Relaxed structures from a DFT study of these cases:
- an O vacancy with added 2 F near the interface of HfO2 on Si(001)
- an O vacancy near the interface of HfO2 on Si(001)

They can include metastable forms and reference structures, such as a clean host or a free molecule. Learned potentials proposed many of the starting structures, and made any amorphous part.

A periodic cell (F2H4Hf39O89Si104), relaxed in r2SCAN:
238
Lattice="10.8885 0 0 0 10.8885 0 -0.3885 -0.5417 31.6355" pbc="T T T"
O 1.268 9.296 0.151
O 1.16 4.106 0.274
Si 7.613 8.352 0.38
Si 0.136 10.462 0.398
Si 5.332 10.685 0.411
Si 2.39 3.05 0.528
Si 7.409 3.153 0.723
Si 5.798 4.951 0.718
Si 10.853 5.164 0.653
Si 2.353 8.184 0.669
Si 1.216 1.284 1.665
Si 9.294 9.453 1.68
Si 6.502 1.307 1.825
Si 9.27 3.996 1.903
Si 3.944 4.08 1.923
Si 6.663 6.767 1.89
Si 3.891 9.469 1.851
Si 1.117 6.715 1.97
Si 10.686 2.565 3.119
Si 7.972 10.834 3.093
Si 2.515 -0.025 3.157
Si 5.236 8.09 3.208
Si 10.589 8.118 3.184
Si 5.179 2.621 3.267
Si 2.551 5.404 3.269
Si 8.013 5.431 3.28
Si 9.313 1.268 4.519
Si 1.141 3.975 4.507
Si 1.115 9.485 4.501
Si 6.618 9.48 4.504
Si 3.833 1.273 4.605
Si 6.586 4.024 4.557
Si 3.872 6.771 4.611
Si 9.341 6.767 4.634
Si 5.24 -0.087 5.898
Si 10.65 -0.079 5.9
Si 2.468 2.644 5.919
Si 7.957 2.644 5.886
Si 5.221 5.372 5.934
Si 10.706 5.354 5.905
Si 2.468 8.126 5.904
Si 7.934 8.126 5.916
Si 9.313 4.009 7.247
Si 1.109 1.287 7.266
Si 6.584 1.286 7.263
Si 3.835 4.001 7.273
Si 1.148 6.725 7.282
Si 6.582 6.756 7.266
Si 3.859 9.457 7.254
Si 9.296 9.46 7.283
Si 2.492 -0.071 8.594
Si 7.926 -0.079 8.642
Si 5.2 2.635 8.619
Si 10.652 2.654 8.623
Si 7.952 5.383 8.589
Si 5.195 8.083 8.623
Si 10.645 8.077 8.626
Si 2.492 5.355 8.652
Si 6.563 4.045 9.925
Si 1.15 9.443 9.944
Si 3.823 1.271 9.986
Si 9.288 1.304 9.975
Si 1.112 3.994 10.018
Si 3.871 6.701 9.998
Si 9.29 6.711 9.999
Si 6.542 9.441 9.997
Si 10.682 -0.072 11.28
Si 7.906 2.705 11.271
Si 7.872 8.03 11.343
Si 2.486 8.061 11.304
Si 5.163 -0.092 11.355
Si 2.479 2.625 11.374
Si 5.228 5.339 11.367
Si 10.648 5.364 11.385
Si 6.506 1.396 12.598
Si 9.291 9.439 12.551
Si 1.107 1.253 12.728
Si 3.862 3.976 12.729
Si 9.211 4.027 12.71
Si 1.181 6.716 12.714
Si 3.822 9.366 12.708
Si 6.543 6.676 12.801
Si 7.922 0.005 13.749
Si 10.612 8.09 13.936
Si 10.578 2.657 14.01
Si 2.45 -0.19 14.055
Si 5.191 2.627 14.141
Si 2.568 5.354 14.111
Si 7.901 5.326 14.213
Si 5.148 8.026 14.15
Si 6.631 9.57 15.098
Si 9.164 1.268 15.255
Si 1.034 4.014 15.346
Si 3.853 1.074 15.416
Si 9.38 6.739 15.408
Si 1.064 9.345 15.398
Si 6.517 3.98 15.661
Si 3.879 6.668 15.706
F 3.698 3.798 16.305
Si 8.101 8.401 16.405
Si 10.335 -0.272 16.523
Si 2.544 2.656 16.519
Si 5.503 -0.056 16.711
Si 0.256 5.808 16.674
Si 1.914 7.554 16.665
Si 7.64 2.249 16.766
O 9.18 9.521 17.175
O 6.547 1.101 17.288
Si 5.272 5.315 17.312
O 6.936 7.827 17.33
O 10.644 0.452 17.974
H 8.367 2.752 17.957
O 4.986 9.899 17.963
O 2.312 2.363 18.101
H 2.043 7.974 18.083
O -0.031 5.369 18.198
F 4.277 4.4 18.359
O 6.058 5.92 18.618
Hf 6.063 8.084 19.119
Hf 9.309 10.282 19.298
Hf 1.073 1.46 19.436
O 7.82 9.02 19.444
O 1.742 10.358 19.523
O 3.975 7.93 19.605
Hf 3.738 10.058 19.708
O 10.628 2.87 19.787
O 8.145 0.934 19.886
O 4.394 1.134 19.92
O 8.676 6.222 19.91
Hf 10.18 4.896 19.993
O 6.073 3.071 20.107
Hf 4.039 3.246 20.27
O 10.215 8.803 20.289
O 2.555 4.623 20.54
Hf 6.932 5.04 20.523
O 5.565 9.791 20.616
O 8.583 3.827 20.689
O 10.562 0.431 20.767
Hf 6.313 0.967 20.784
O 6.617 7.231 20.865
O 2.171 2.049 21.032
O 4.904 5.135 21.102
Hf 3.394 6.674 21.17
Hf 8.503 7.925 21.226
Hf 9.285 2.046 21.393
Hf 0.922 9.634 21.479
O 0.415 5.333 21.565
O 1.582 7.701 21.602
O 3.002 10.135 21.634
O 7.706 9.935 21.913
O 7.388 1.979 22.208
O 4.125 2.933 22.294
Hf 1.73 3.87 22.312
O 4.464 7.744 22.357
O 9.207 6.388 22.464
O -0.152 2.873 22.563
O 6.982 4.976 22.56
O 5.31 0.511 22.651
Hf 3.271 0.909 22.761
O 10.228 8.777 22.834
Hf 5.794 9.143 22.759
O 3.104 5.494 22.971
Hf 0.228 6.814 23.027
O 1.122 -0.206 23.275
Hf 5.086 4.583 23.269
O 7.51 8.025 23.32
O 9.302 0.821 23.408
O 2.103 2.3 23.682
Hf 8.689 9.815 23.754
Hf 0.274 1.53 24.102
Hf 6.842 1.541 24.114
O 0.928 5.089 24.086
Hf 7.912 6.064 24.062
O 1.693 7.778 24.368
O 6.744 10.411 24.447
O 3.358 -0.207 24.499
O 6.058 3.302 24.455
O 5.791 6.052 24.542
O 5.043 8.644 24.765
O 10.005 6.709 24.873
Hf 2.681 6.047 24.984
O 3.728 4.292 25.121
O 8.617 4.467 25.248
Hf 1.711 9.625 25.283
O 5.176 1.378 25.598
O 0.319 2.911 25.556
O 8.918 9.656 25.739
O 0.781 0.45 25.808
O 8.055 1.553 25.784
Hf -0.301 4.852 25.797
O 7.717 7.076 25.896
Hf 4.837 10.318 25.905
Hf 5.738 7.31 26.119
Hf 4.445 3.035 26.429
O 3.725 6.895 26.511
O 1.481 5.714 26.583
Hf 9.474 7.811 26.606
O 0.404 8.766 26.748
O 3.104 9.541 26.793
Hf 7.861 3.324 26.864
O 6.002 4.22 26.929
O 6.279 9.238 27.076
Hf 8.065 -0.107 27.343
Hf 0.536 1.869 27.375
O 2.57 2.731 27.356
O 9.838 3.422 27.377
O 9.963 6.034 27.542
O 9.874 0.542 27.881
O 4.554 0.356 27.952
O 7.146 1.724 28.038
O 6.171 6.762 28.127
Hf 2.424 6.723 28.16
O 8.958 8.942 28.243
O 1.487 0.267 28.568
O 3.748 5.314 28.675
Hf -0.017 9.765 28.709
O 4.789 2.976 28.789
O 7.888 4.349 28.764
Hf 3.168 9.98 28.823
Hf 5.927 4.922 28.904
Hf 10.165 4.663 29.039
O 1.682 8.515 29.025
O 0.598 3.018 29.104
O 6.976 -0.427 29.226
Hf 2.575 3.655 29.169
O 1.277 5.409 29.215
O 4.375 8.421 29.207
Hf 6.366 8.502 29.196
Hf 5.692 1.193 29.298
O 7.473 7.334 30.489
O 10.219 10.281 30.523
O 4.42 -0.055 30.624
O 2.798 2.436 30.747
O 5.353 4.866 30.805
H 7.234 2.28 30.875
O 9.786 5.14 30.923
H 2.618 6.963 31.152
O 6.061 8.991 31.565

A periodic cell (F2H4Hf39O89Si104), relaxed in r2SCAN:
238
Lattice="10.8885 0 0 0 10.8885 0 -0.3885 -0.5417 31.6355" pbc="T T T"
O 1.339 9.34 0.156
O 1.202 4.136 0.27
Si 7.646 8.371 0.378
Si 0.17 10.472 0.396
Si 5.366 10.698 0.426
Si 2.42 3.064 0.532
Si -0.006 5.179 0.648
Si 7.456 3.169 0.726
Si 5.839 4.964 0.717
Si 2.401 8.21 0.681
Si 1.248 1.306 1.67
Si 9.335 9.469 1.686
Si 6.545 1.328 1.833
Si 9.313 4.016 1.917
Si 3.985 4.098 1.921
Si 6.705 6.785 1.89
Si 3.936 9.49 1.875
Si 1.152 6.738 1.964
Si 8.023 -0.027 3.102
Si 10.737 2.594 3.136
Si 2.56 0.007 3.169
Si 5.292 8.115 3.221
Si 10.637 8.144 3.194
Si 5.228 2.65 3.275
Si 2.598 5.434 3.267
Si 8.062 5.462 3.287
Si 9.365 1.296 4.533
Si 1.2 4.008 4.522
Si 1.165 9.515 4.513
Si 6.675 9.509 4.519
Si 3.884 1.307 4.619
Si 6.638 4.056 4.566
Si 3.922 6.798 4.618
Si 9.392 6.796 4.647
Si 5.3 -0.049 5.912
Si 10.708 -0.044 5.917
Si 2.533 2.686 5.943
Si 8.015 2.682 5.899
Si 5.28 5.41 5.946
Si 10.768 5.392 5.92
Si 2.528 8.163 5.914
Si 7.996 8.161 5.936
Si 1.17 1.325 7.284
Si 6.649 1.325 7.28
Si 3.908 4.048 7.3
Si 9.378 4.046 7.261
Si 1.212 6.767 7.299
Si 6.643 6.792 7.285
Si 3.918 9.496 7.268
Si 9.358 9.497 7.306
Si 2.558 -0.027 8.615
Si 5.28 2.683 8.645
Si 10.719 2.696 8.643
Si 8.025 5.425 8.607
Si 5.263 8.133 8.639
Si 7.997 -0.032 8.666
Si 2.567 5.411 8.675
Si 10.718 8.125 8.652
Si 3.893 1.323 10.001
Si 9.368 1.344 10.008
Si 1.191 4.039 10.028
Si 6.662 4.08 9.96
Si 3.94 6.769 10.027
Si 9.365 6.754 10.018
Si 1.216 9.497 9.979
Si 6.607 9.492 10.017
Si -0.122 -0.01 11.335
Si 8.012 2.744 11.328
Si 5.231 -0.03 11.375
Si 2.548 2.671 11.395
Si 5.315 5.395 11.368
Si 10.736 5.407 11.398
Si 2.562 8.139 11.351
Si 7.956 8.091 11.354
Si 6.584 1.434 12.632
Si 9.361 9.495 12.587
Si 3.947 4.034 12.72
Si 1.25 6.767 12.731
Si 1.199 1.319 12.798
Si 9.367 4.048 12.762
Si 6.632 6.731 12.795
Si 3.875 9.482 12.762
Si 7.999 0.056 13.809
Si 10.695 8.146 13.962
Si 5.277 2.714 14.146
Si 2.676 5.419 14.101
Si 5.226 8.104 14.112
Si 2.543 -0.059 14.187
Si -0.142 2.727 14.153
Si 8.021 5.37 14.175
Si 6.688 9.599 15.134
Si 9.25 1.309 15.318
Si 9.469 6.761 15.406
Si 3.995 1.271 15.541
Si 1.296 4.116 15.482
Si 1.1 9.415 15.451
Si 6.645 4.034 15.594
Si 3.945 6.767 15.626
Si 8.087 8.323 16.418
Si 10.284 10.567 16.609
Si 0.34 5.871 16.72
Si 1.991 7.62 16.665
Si 5.572 -0.027 16.754
Si 7.697 2.291 16.796
Si 2.495 2.554 16.814
F 1.266 1.416 16.854
Si 5.303 5.354 17.064
O 9.13 9.441 17.207
O 6.638 1.114 17.327
O 6.917 7.638 17.281
F 4.19 4.202 17.53
H 8.384 2.838 17.991
O 5.016 9.891 17.968
O 10.456 0.342 18.11
H 2.179 8.039 18.071
O -0.013 5.412 18.226
O 2.572 2.563 18.463
O 5.808 5.792 18.557
Hf 5.981 7.981 19.051
Hf 1.014 1.404 19.377
O 7.717 8.911 19.396
Hf 9.184 10.211 19.372
O 1.702 10.332 19.487
O 3.919 7.883 19.586
O 10.58 2.824 19.739
Hf 3.691 9.993 19.71
O 8.059 0.901 19.9
O 8.578 6.127 19.854
O 4.315 1.052 19.964
O 5.955 3.011 20.021
Hf 10.119 4.843 19.967
Hf 3.908 3.174 20.197
O 10.123 8.725 20.331
O 2.481 4.595 20.509
Hf 6.837 4.944 20.465
O 5.512 9.733 20.63
O 8.512 3.756 20.656
O 10.515 0.386 20.779
Hf 6.225 0.935 20.783
O 6.517 7.116 20.781
O 2.052 1.971 21.044
O 4.821 5.06 21.056
Hf 3.336 6.62 21.15
Hf 8.388 7.823 21.192
Hf 9.221 1.996 21.382
O 0.338 5.271 21.548
Hf 0.854 9.588 21.476
O 1.526 7.645 21.579
O 2.936 10.063 21.622
O 7.699 9.851 21.857
O 7.318 1.944 22.198
O 4.02 2.879 22.238
Hf 1.663 3.809 22.289
O 4.42 7.683 22.342
O 9.147 6.338 22.435
O 6.908 4.918 22.511
O 5.243 0.47 22.647
O -0.224 2.828 22.557
Hf 3.192 0.864 22.731
Hf 5.725 9.104 22.742
O 3.044 5.444 22.944
O 10.222 8.734 22.879
Hf 0.176 6.765 23.004
Hf 5.011 4.524 23.223
O 1.084 -0.239 23.261
O 7.43 7.954 23.262
O 9.235 0.766 23.394
O 2.041 2.255 23.68
Hf 8.645 9.751 23.72
Hf 7.846 5.997 24.03
Hf 0.214 1.483 24.091
Hf 6.799 1.483 24.108
O 0.876 5.041 24.066
O 5.95 3.227 24.413
O 1.653 7.731 24.35
O 6.705 10.35 24.396
O 3.31 -0.245 24.493
O 5.736 5.987 24.516
O 9.95 6.653 24.849
O 4.99 8.594 24.755
Hf 2.631 5.998 24.959
O 3.668 4.243 25.093
O 8.56 4.409 25.224
Hf 1.665 9.58 25.264
O 0.266 2.863 25.545
O 5.169 1.312 25.619
O 8.871 9.612 25.714
O 0.732 0.401 25.795
O 8.015 1.512 25.772
Hf 10.534 4.806 25.776
O 7.667 7.032 25.853
Hf 4.782 10.263 25.902
Hf 5.692 7.255 26.096
Hf 4.416 2.994 26.389
O 3.679 6.838 26.495
O 1.428 5.664 26.559
Hf 9.424 7.77 26.578
O 0.36 8.713 26.733
O 3.057 9.491 26.79
Hf 7.826 3.282 26.869
O 5.967 4.183 26.897
O 6.243 9.197 27.051
Hf 8.027 -0.141 27.32
O 2.538 2.688 27.336
Hf 0.503 1.826 27.363
O 9.802 3.384 27.369
O 9.912 5.992 27.522
O 9.837 0.498 27.868
O 4.509 0.313 27.953
O 7.116 1.693 28.029
Hf 2.363 6.673 28.13
O 6.137 6.728 28.112
O 8.913 8.898 28.223
O 1.451 0.221 28.555
O 3.703 5.286 28.676
Hf -0.055 9.722 28.692
O 4.757 2.947 28.767
O 7.847 4.319 28.753
Hf 3.135 9.931 28.821
Hf 5.88 4.886 28.883
Hf 10.126 4.628 29.029
O 1.652 8.463 29.007
O 0.564 2.975 29.094
Hf 2.54 3.615 29.149
O 6.948 -0.452 29.199
O 1.231 5.368 29.192
O 4.382 8.424 29.235
Hf 6.369 8.473 29.179
Hf 5.651 1.16 29.284
O 7.495 7.347 30.487
O 10.221 10.242 30.518
O 4.43 -0.049 30.646
O 2.801 2.424 30.739
O 5.372 4.862 30.798
H 7.279 2.29 30.881
O 9.788 5.121 30.918
H 2.667 6.99 31.162
O 6.092 9.006 31.578

A periodic cell (F2H4Hf39O89Si104, charge +1, net moment 1 μB), relaxed in r2SCAN:
238
Lattice="10.8885 0 0 0 10.8885 0 -0.3885 -0.5417 31.6355" pbc="T T T"
O 1.341 9.343 0.16
O 1.2 4.136 0.278
Si 7.648 8.376 0.377
Si 0.171 10.472 0.392
Si 5.37 10.704 0.425
Si 2.421 3.067 0.528
Si -0.008 5.182 0.646
Si 7.46 3.172 0.723
Si 5.841 4.965 0.712
Si 2.405 8.21 0.676
Si 1.248 1.307 1.664
Si 9.337 9.471 1.685
Si 6.548 1.333 1.834
Si 9.313 4.019 1.916
Si 3.987 4.099 1.917
Si 6.707 6.787 1.887
Si 3.938 9.493 1.87
Si 1.153 6.74 1.96
Si 8.025 -0.025 3.1
Si 10.738 2.596 3.131
Si 2.56 0.009 3.163
Si 5.293 8.118 3.217
Si 10.639 8.146 3.191
Si 5.23 2.654 3.274
Si 2.599 5.436 3.262
Si 8.061 5.464 3.286
Si 9.366 1.298 4.527
Si 1.2 4.01 4.513
Si 1.166 9.518 4.506
Si 6.675 9.511 4.513
Si 3.884 1.309 4.611
Si 6.639 4.059 4.563
Si 3.923 6.801 4.61
Si 9.393 6.799 4.641
Si 5.3 -0.047 5.908
Si 10.708 -0.042 5.915
Si 2.532 2.689 5.939
Si 8.016 2.684 5.898
Si 5.28 5.413 5.944
Si 10.768 5.393 5.917
Si 2.528 8.165 5.911
Si 7.995 8.164 5.934
Si 1.171 1.327 7.276
Si 6.649 1.326 7.273
Si 3.907 4.05 7.29
Si 9.379 4.048 7.255
Si 1.211 6.769 7.29
Si 6.643 6.794 7.278
Si 3.918 9.498 7.261
Si 9.358 9.5 7.299
Si 2.558 -0.026 8.615
Si 5.279 2.685 8.644
Si 10.72 2.699 8.643
Si 8.024 5.426 8.608
Si 5.263 8.135 8.639
Si 7.996 -0.029 8.667
Si 2.565 5.412 8.675
Si 10.718 8.126 8.652
Si 3.892 1.328 9.994
Si 9.368 1.348 10.001
Si 1.191 4.041 10.023
Si 6.658 4.081 9.955
Si 3.939 6.77 10.019
Si 9.365 6.756 10.011
Si 1.214 9.499 9.974
Si 6.607 9.494 10.011
Si -0.124 -0.007 11.337
Si 8.011 2.747 11.332
Si 5.231 -0.028 11.379
Si 2.548 2.673 11.402
Si 5.312 5.397 11.371
Si 10.735 5.41 11.402
Si 2.56 8.14 11.352
Si 7.955 8.094 11.357
Si 6.581 1.437 12.629
Si 9.365 9.494 12.583
Si 3.947 4.035 12.718
Si 1.254 6.764 12.727
Si 1.198 1.319 12.796
Si 9.366 4.052 12.759
Si 6.632 6.732 12.791
Si 3.873 9.485 12.755
Si 8.002 0.056 13.821
Si 10.698 8.148 13.968
Si 2.676 5.42 14.11
Si 5.221 8.104 14.116
Si 2.543 -0.059 14.192
Si -0.145 2.73 14.157
Si 5.283 2.718 14.153
Si 8.017 5.371 14.183
Si 6.673 9.606 15.127
Si 9.249 1.318 15.323
Si 9.464 6.766 15.401
Si 3.994 1.278 15.53
Si 1.287 4.121 15.479
Si 1.099 9.419 15.454
Si 6.643 4.039 15.6
Si 3.942 6.772 15.631
Si 8.076 8.332 16.434
Si 10.283 10.574 16.619
Si 0.336 5.88 16.733
Si 1.991 7.629 16.675
Si 5.567 -0.022 16.764
F 1.26 1.408 16.803
Si 7.697 2.297 16.809
Si 2.478 2.546 16.816
Si 5.296 5.357 17.073
O 9.122 9.448 17.196
O 6.637 1.117 17.319
O 6.899 7.641 17.27
F 4.179 4.204 17.516
H 8.382 2.841 18.005
O 5.005 9.894 17.96
O 10.456 0.342 18.116
H 2.188 8.045 18.08
O -0.013 5.408 18.228
O 2.556 2.55 18.456
O 5.803 5.793 18.559
Hf 5.98 7.98 19.07
Hf 1.011 1.401 19.409
O 7.725 8.902 19.381
Hf 9.181 10.215 19.388
O 1.698 10.326 19.489
O 3.918 7.881 19.585
O 10.575 2.823 19.74
Hf 3.685 9.991 19.72
O 8.575 6.12 19.846
O 8.056 0.908 19.899
O 4.316 1.049 19.955
O 5.957 3.01 20.017
Hf 10.115 4.839 19.98
Hf 3.91 3.17 20.21
O 10.128 8.722 20.326
O 2.481 4.585 20.512
Hf 6.839 4.939 20.477
O 5.52 9.726 20.618
O 8.513 3.755 20.673
O 10.511 0.383 20.788
Hf 6.222 0.934 20.785
O 6.522 7.113 20.787
O 2.055 1.965 21.054
O 4.821 5.055 21.058
Hf 3.335 6.614 21.155
Hf 8.399 7.82 21.195
Hf 9.216 1.992 21.398
Hf 0.854 9.578 21.482
O 0.342 5.268 21.55
O 1.528 7.639 21.58
O 2.936 10.058 21.624
O 7.721 9.843 21.839
O 7.31 1.941 22.202
O 4.027 2.869 22.242
Hf 1.663 3.807 22.299
O 4.42 7.683 22.339
O 9.148 6.329 22.429
O 6.908 4.911 22.516
O 5.241 0.455 22.642
O -0.221 2.826 22.56
Hf 3.192 0.854 22.745
Hf 5.731 9.097 22.741
O 3.045 5.441 22.945
O 10.222 8.726 22.872
Hf 0.176 6.759 23.009
Hf 5.011 4.52 23.232
O 1.083 -0.245 23.264
O 7.437 7.953 23.259
O 9.235 0.768 23.392
O 2.043 2.252 23.685
Hf 8.649 9.75 23.719
Hf 7.849 5.994 24.032
Hf 0.215 1.479 24.097
Hf 6.801 1.479 24.116
O 0.878 5.035 24.067
O 5.947 3.223 24.424
O 1.65 7.727 24.351
O 6.717 10.345 24.383
O 3.306 -0.25 24.5
O 5.737 5.986 24.515
O 9.948 6.65 24.847
O 4.995 8.596 24.751
Hf 2.631 5.996 24.962
O 3.668 4.241 25.091
O 8.56 4.406 25.222
Hf 1.662 9.574 25.27
O 0.266 2.859 25.547
O 5.172 1.303 25.617
O 8.881 9.61 25.711
O 0.73 0.396 25.799
O 8.019 1.51 25.771
Hf 10.533 4.802 25.777
O 7.667 7.03 25.852
Hf 4.778 10.258 25.907
Hf 5.692 7.254 26.095
Hf 4.42 2.99 26.385
O 3.679 6.839 26.494
O 1.427 5.661 26.558
Hf 9.423 7.767 26.579
O 0.363 8.704 26.741
O 3.057 9.485 26.795
Hf 7.826 3.283 26.87
O 5.966 4.185 26.896
O 6.247 9.198 27.047
Hf 8.029 -0.139 27.318
O 2.54 2.686 27.334
Hf 0.505 1.824 27.367
O 9.802 3.382 27.37
O 9.912 5.989 27.52
O 9.839 0.495 27.87
O 4.506 0.313 27.951
O 7.115 1.694 28.024
Hf 2.356 6.672 28.127
O 6.138 6.73 28.109
O 8.91 8.896 28.222
O 1.451 0.219 28.559
O 3.701 5.291 28.676
Hf -0.054 9.719 28.69
O 4.756 2.949 28.766
O 7.845 4.319 28.753
Hf 3.136 9.929 28.823
Hf 5.878 4.888 28.879
Hf 10.126 4.627 29.027
O 1.656 8.461 29.013
O 0.565 2.975 29.095
Hf 2.543 3.617 29.143
O 6.95 -0.449 29.197
O 1.229 5.368 29.192
O 4.396 8.437 29.246
Hf 6.379 8.475 29.172
Hf 5.65 1.161 29.278
O 7.499 7.351 30.489
O 10.216 10.239 30.518
O 4.434 -0.037 30.653
O 2.803 2.43 30.739
O 5.371 4.864 30.798
H 7.291 2.29 30.884
O 9.784 5.122 30.919
H 2.672 6.988 31.161
O 6.1 9.015 31.589

A periodic cell (F2H4Hf39O89Si104), relaxed in r2SCAN:
238
Lattice="10.8885 0 0 0 10.8885 0 -0.3885 -0.5417 31.6355" pbc="T T T"
O 1.368 9.376 0.149
O 1.223 4.168 0.259
Si 7.664 8.39 0.38
Si 0.18 10.487 0.394
Si 5.388 10.72 0.432
Si 2.424 3.08 0.537
Si 0.001 5.198 0.642
Si 7.476 3.188 0.724
Si 5.852 4.977 0.719
Si 2.421 8.235 0.676
Si 1.255 1.325 1.669
Si 9.353 9.486 1.691
Si 6.569 1.349 1.838
Si 9.332 4.035 1.918
Si 4 4.113 1.92
Si 6.722 6.803 1.886
Si 3.957 9.511 1.873
Si 1.165 6.762 1.953
Si 8.048 -0.003 3.106
Si 10.757 2.62 3.138
Si 2.582 0.032 3.163
Si 5.316 8.14 3.219
Si 10.662 8.167 3.195
Si 5.252 2.674 3.277
Si 2.617 5.461 3.259
Si 8.085 5.487 3.283
Si 9.39 1.323 4.535
Si 1.224 4.035 4.519
Si 1.192 9.543 4.51
Si 6.699 9.533 4.519
Si 3.906 1.332 4.617
Si 6.664 4.084 4.564
Si 3.946 6.825 4.612
Si 9.416 6.82 4.645
Si 5.326 -0.021 5.91
Si 10.741 -0.011 5.913
Si 2.562 2.717 5.94
Si 8.043 2.713 5.898
Si 5.311 5.444 5.94
Si 10.795 5.421 5.92
Si 2.558 8.194 5.91
Si 8.024 8.188 5.934
Si 1.204 1.356 7.285
Si 6.677 1.356 7.276
Si 3.943 4.082 7.289
Si 9.408 4.075 7.263
Si 1.242 6.799 7.293
Si 6.673 6.822 7.289
Si 3.947 9.527 7.269
Si 9.391 9.53 7.294
Si 2.595 0.008 8.62
Si 5.315 2.722 8.638
Si 10.756 2.73 8.644
Si 8.058 5.455 8.613
Si 5.297 8.17 8.642
Si 10.752 8.166 8.639
Si 8.035 0.003 8.653
Si 2.607 5.446 8.664
Si 3.932 1.37 9.999
Si 9.402 1.374 10.001
Si 1.239 4.077 10.018
Si 6.696 4.107 9.968
Si 3.975 6.802 10.025
Si 9.405 6.8 10.006
Si 1.246 9.532 9.979
Si 6.648 9.538 10.01
Si -0.089 0.029 11.336
Si 8.055 2.768 11.332
Si 7.993 8.132 11.343
Si 2.6 8.179 11.346
Si 5.292 0.038 11.368
Si 2.589 2.712 11.4
Si 5.348 5.429 11.371
Si -0.089 5.466 11.37
Si 9.394 9.532 12.586
Si 6.639 1.476 12.678
Si 3.988 4.069 12.736
Si 9.437 4.101 12.707
Si 1.302 6.805 12.741
Si 3.926 9.549 12.717
Si 1.233 1.359 12.798
Si 6.671 6.773 12.783
Si 8.034 0.056 13.852
Si -0.168 8.176 13.951
Si -0.106 2.799 14.13
Si 2.717 5.448 14.127
Si 8.092 5.395 14.12
Si 5.245 8.163 14.069
Si 2.598 -0.025 14.161
Si 5.322 2.774 14.188
Si 6.698 9.603 15.174
Si 9.262 1.4 15.288
Si 9.505 6.779 15.386
Si 1.158 9.42 15.402
Si 1.337 4.13 15.514
Si 4 1.314 15.554
Si 6.731 4.141 15.612
Si 4.01 6.828 15.616
Si 8.11 8.304 16.434
Si -0.112 0.165 16.507
F 1.173 1.264 16.594
Si 0.367 5.897 16.729
Si 2.035 7.649 16.662
Si 5.57 0.004 16.762
Si 7.713 2.339 16.812
Si 2.873 2.909 16.881
Si 5.861 5.957 16.962
O 6.85 7.383 17.183
O 6.639 1.162 17.306
F 4.037 4.005 17.29
O 9.044 9.34 17.282
H 8.405 2.838 18.024
O 5.016 9.904 17.976
O 10.461 0.411 18.095
H 2.202 8.117 18.054
O -0.035 5.447 18.233
O 2.514 2.48 18.438
O 5.739 5.8 18.6
Hf 5.902 7.965 19.177
Hf 9.169 10.137 19.208
Hf 0.995 1.41 19.409
O 7.645 8.859 19.387
O 1.656 10.315 19.455
O 3.85 7.866 19.613
Hf 3.627 9.988 19.682
O 10.563 2.834 19.753
O 8.041 0.812 19.87
O 8.507 6.115 19.853
O 4.303 1.014 19.984
O 5.929 2.984 20.026
Hf 10.069 4.841 19.955
Hf 3.901 3.129 20.247
O 10.07 8.709 20.277
O 2.449 4.544 20.518
Hf 6.792 4.905 20.476
O 8.474 3.726 20.638
O 5.44 9.657 20.624
O 10.495 0.365 20.753
Hf 6.224 0.83 20.781
O 6.465 7.111 20.859
O 2.042 1.944 21.068
O 4.78 5.029 21.078
Hf 3.261 6.579 21.161
Hf 8.369 7.829 21.197
Hf 9.186 1.949 21.346
O 0.294 5.246 21.539
Hf 0.788 9.574 21.453
O 1.46 7.621 21.571
O 2.868 10.052 21.599
O 7.576 9.841 21.878
O 7.28 1.892 22.171
O 4.017 2.831 22.27
Hf 1.603 3.774 22.29
O 9.095 6.307 22.418
O 4.336 7.647 22.358
O -0.271 2.785 22.548
O 6.874 4.881 22.517
O 5.208 0.405 22.648
Hf 3.162 0.824 22.736
O 10.118 8.696 22.808
Hf 5.665 9.048 22.764
O 2.992 5.4 22.946
Hf 0.12 6.739 22.997
Hf 4.978 4.497 23.239
O 1.015 -0.303 23.272
O 7.397 7.936 23.288
O 9.189 0.73 23.375
O 1.994 2.212 23.675
Hf 8.58 9.728 23.724
Hf 7.803 5.976 24.027
Hf 0.164 1.441 24.086
Hf 6.753 1.462 24.089
O 0.823 5.011 24.056
O 1.594 7.7 24.344
O 5.96 3.221 24.423
O 6.653 10.332 24.44
O 3.27 -0.295 24.482
O 5.695 5.973 24.514
O 9.901 6.635 24.839
O 4.948 8.562 24.762
Hf 2.585 5.97 24.952
O 3.635 4.215 25.094
O 8.523 4.391 25.21
Hf 1.627 9.55 25.264
O 0.217 2.83 25.534
O 5.093 1.307 25.581
O 7.977 1.493 25.749
O 8.852 9.588 25.704
O 0.701 0.373 25.797
Hf 10.488 4.775 25.767
O 7.625 6.999 25.866
Hf 4.759 10.249 25.894
Hf 5.651 7.229 26.111
Hf 4.367 2.972 26.407
O 1.382 5.628 26.545
O 3.631 6.809 26.49
Hf 9.385 7.743 26.578
O 0.33 8.674 26.739
Hf 7.774 3.27 26.843
O 3.034 9.465 26.788
O 5.918 4.181 26.89
O 6.212 9.181 27.048
Hf 7.989 -0.151 27.301
O 2.488 2.675 27.34
Hf 0.461 1.805 27.359
O 9.752 3.357 27.356
O 9.872 5.966 27.512
O 4.474 0.31 27.938
O 9.799 0.474 27.861
O 7.071 1.685 27.998
Hf 2.298 6.644 28.116
O 6.092 6.723 28.128
O 8.873 8.879 28.217
O 1.416 0.201 28.548
O 7.806 4.307 28.739
O 3.65 5.277 28.687
Hf -0.089 9.703 28.689
O 4.716 2.94 28.756
Hf 3.107 9.909 28.803
Hf 5.835 4.875 28.878
Hf 10.064 4.601 29.022
O 1.629 8.441 28.999
O 0.51 2.952 29.093
O 6.929 -0.446 29.181
Hf 2.484 3.603 29.153
O 1.174 5.346 29.18
Hf 6.37 8.474 29.185
Hf 5.615 1.153 29.273
O 4.388 8.46 29.271
O 7.51 7.362 30.489
O 10.207 10.229 30.516
O 4.446 -0.016 30.663
O 2.786 2.418 30.734
O 5.367 4.863 30.797
H 7.295 2.307 30.88
O 9.77 5.115 30.914
H 2.682 7.013 31.155
O 6.116 9.029 31.579
